Relaxed surfaces of Co2C (Pnnm)

Miller indices refer to the conventional cell with roughly a = 4.4 Å, b = 4.4 Å, c = 2.9 Å. A slab's termination, or an adsorbate's site, needn't be the most stable one. Unless it was free, the lattice is the bulk crystal's, which may come from another functional.

A (101) slab (10 C and 20 Co atoms), relaxed in r2SCAN:
30
Lattice="4.4103 0 0 0 5.1552 0 0 0 24.7596" pbc="T T F"
Co 3.722 0.034 7.265
Co 2.892 2.612 7.266
C 0.105 1.691 7.513
C 2.099 4.269 7.512
Co 1.516 0.701 8.232
Co 0.688 3.279 8.231
Co 3.77 1.497 9.413
Co 2.847 4.075 9.412
C 2.193 0.616 10
C 0.014 3.194 10
Co 1.525 2.247 10.623
Co 0.681 4.825 10.624
Co 2.883 0.515 11.756
Co 3.733 3.092 11.756
C 2.205 2.165 12.38
C 0 4.742 12.38
Co 0.678 1.236 13.004
Co 1.528 3.814 13.004
Co 2.886 2.082 14.135
Co 3.73 4.659 14.136
C 4.398 1.135 14.759
C 2.219 3.712 14.76
Co 1.565 0.254 15.346
Co 0.641 2.832 15.347
Co 3.721 1.05 16.528
Co 2.894 3.627 16.529
C 2.31 0.06 17.247
C 4.304 2.638 17.247
Co 1.517 1.717 17.495
Co 0.687 4.295 17.494

A (110) slab (8 C and 16 Co atoms), relaxed in r2SCAN:
24
Lattice="2.8546 0 0 0 6.1545 0 0 0 25.6726" pbc="T T F"
Co 0 5.827 7.009
Co 1.427 1.777 7.987
C 0 3.027 8.184
C 1.427 6.045 8.213
Co 1.427 4.157 8.441
Co 0 0.131 9.44
Co 0 2.689 10.08
Co 1.427 4.791 11.01
C 1.427 2.92 11.306
C 0 5.992 11.305
Co 1.427 1.052 11.558
Co 0 3.156 12.512
Co 0 5.659 13.16
Co 1.427 1.609 14.114
C 0 2.823 14.367
C 1.427 5.896 14.366
Co 1.427 4.025 14.663
Co 0 6.127 15.593
Co 0 2.531 16.233
Co 1.427 4.659 17.232
C 1.427 2.771 17.46
C 0 5.789 17.489
Co 1.427 0.884 17.685
Co 0 2.989 18.664

A (111) slab (20 C and 40 Co atoms), relaxed in r2SCAN:
60
Lattice="5.2535 0 0 2.1514 9.8326 0 0 0 24.4822" pbc="T T F"
C 0.358 0.477 7.392
Co 2.013 1.692 7.868
Co 4.802 1.944 7.882
Co 6.106 6.69 7.923
C 0.918 3.212 7.971
Co 3.604 6.641 7.952
C 4.899 8.05 7.957
Co 6.2 9.448 8.133
Co 2.318 4.396 8.257
Co 4.911 4.506 8.344
Co 3.5 9.185 8.31
C 3.501 1.177 8.989
C 2.18 6.085 9.077
Co 3.44 2.845 9.926
Co 0.819 2.932 9.926
Co 4.632 7.813 9.924
Co 2.001 7.748 9.978
C 4.742 4.22 10.168
C 3.246 9.122 10.158
Co 4.92 0.588 10.319
Co 2.336 0.681 10.347
Co 3.416 5.505 10.37
Co 6.067 5.588 10.364
C 2.122 2.348 11.186
C 5.906 7.271 11.212
Co 4.527 4.051 12.02
Co 3.043 9.012 12.031
Co 1.923 3.998 12.065
Co 5.667 8.926 12.069
C 4.779 0.464 12.242
C 3.227 5.38 12.242
Co 0.788 1.835 12.415
Co 4.531 6.763 12.419
Co 3.412 1.75 12.453
Co 1.928 6.71 12.464
C 5.802 3.489 13.272
C 4.333 8.413 13.298
Co 1.968 0.247 14.137
Co 5.641 5.173 14.12
Co 3.039 5.256 14.114
Co 4.637 0.34 14.165
C 3.209 1.639 14.326
C 1.713 6.541 14.316
Co 4.453 3.014 14.506
Co 1.823 2.949 14.56
Co 5.636 7.829 14.558
Co 3.015 7.916 14.558
C 4.274 4.676 15.407
C 2.954 9.583 15.495
Co 1.544 6.255 16.14
Co 2.954 1.576 16.173
Co 4.137 6.365 16.227
Co 5.509 1.313 16.351
C 1.556 2.712 16.528
Co 2.85 4.121 16.532
C 5.537 7.549 16.513
Co 5.602 4.071 16.561
Co 6.907 8.817 16.602
Co 4.442 9.07 16.616
C 3.945 0.452 17.092

A (120) slab (24 C and 48 Co atoms), relaxed in r2SCAN:
72
Lattice="5.7092 0 0 0 9.652 0 0 0 25.789" pbc="T T F"
C 1.427 0.898 7.454
Co 2.873 3.969 7.94
Co 5.69 3.969 7.94
C 0.008 7.651 7.942
C 2.847 7.651 7.942
Co 1.427 8.836 7.878
Co 4.282 8.821 7.932
Co 2.967 1.459 8.126
Co 5.597 1.459 8.126
Co 4.282 6.395 8.114
Co 1.427 6.434 8.172
C 1.427 4.702 8.931
C 4.282 4.71 8.961
Co 4.282 3.018 9.834
Co 1.427 3.021 9.85
Co 2.862 7.919 9.86
Co 5.702 7.919 9.86
Co 1.427 0.564 10.036
C 2.858 1.822 9.97
C 5.706 1.822 9.97
Co 0.003 5.32 10.031
Co 2.852 5.32 10.031
Co 4.282 0.574 10.115
C 1.427 8.536 10.946
C 4.282 8.546 10.961
Co 0.003 2.075 11.843
Co 2.851 2.075 11.843
Co 4.282 6.848 11.773
Co 1.427 6.855 11.796
C 0.001 5.628 11.903
C 2.854 5.628 11.903
Co 1.427 4.39 12.029
Co 4.282 4.392 12.026
Co 0.007 9.16 12.01
Co 2.847 9.16 12.01
C 1.427 2.704 12.9
C 4.282 2.705 12.889
Co 1.427 1.017 13.763
Co 4.282 1.02 13.761
Co 2.862 5.901 13.78
Co 5.702 5.901 13.78
Co 2.858 3.335 13.947
Co 5.706 3.335 13.947
C 2.855 9.434 13.887
C 5.709 9.434 13.887
Co 1.427 8.213 14.017
Co 4.282 8.207 13.994
C 1.427 6.515 14.828
C 4.282 6.525 14.844
Co 1.427 4.835 15.675
Co 2.857 0.089 15.759
Co 5.706 0.089 15.759
C 0.003 3.588 15.82
C 2.851 3.588 15.82
Co 4.282 4.846 15.754
Co 4.282 2.388 15.94
Co 0.007 7.142 15.93
Co 2.847 7.142 15.93
Co 1.427 2.391 15.956
C 1.427 0.699 16.828
C 4.282 0.707 16.859
Co 4.282 8.628 17.618
Co 0.112 3.95 17.664
Co 2.742 3.95 17.664
Co 1.427 8.666 17.676
Co 0.019 1.44 17.85
Co 2.835 1.44 17.85
C 2.862 7.41 17.847
C 5.701 7.41 17.847
Co 1.427 6.24 17.858
Co 4.282 6.225 17.911
C 4.282 4.511 18.335
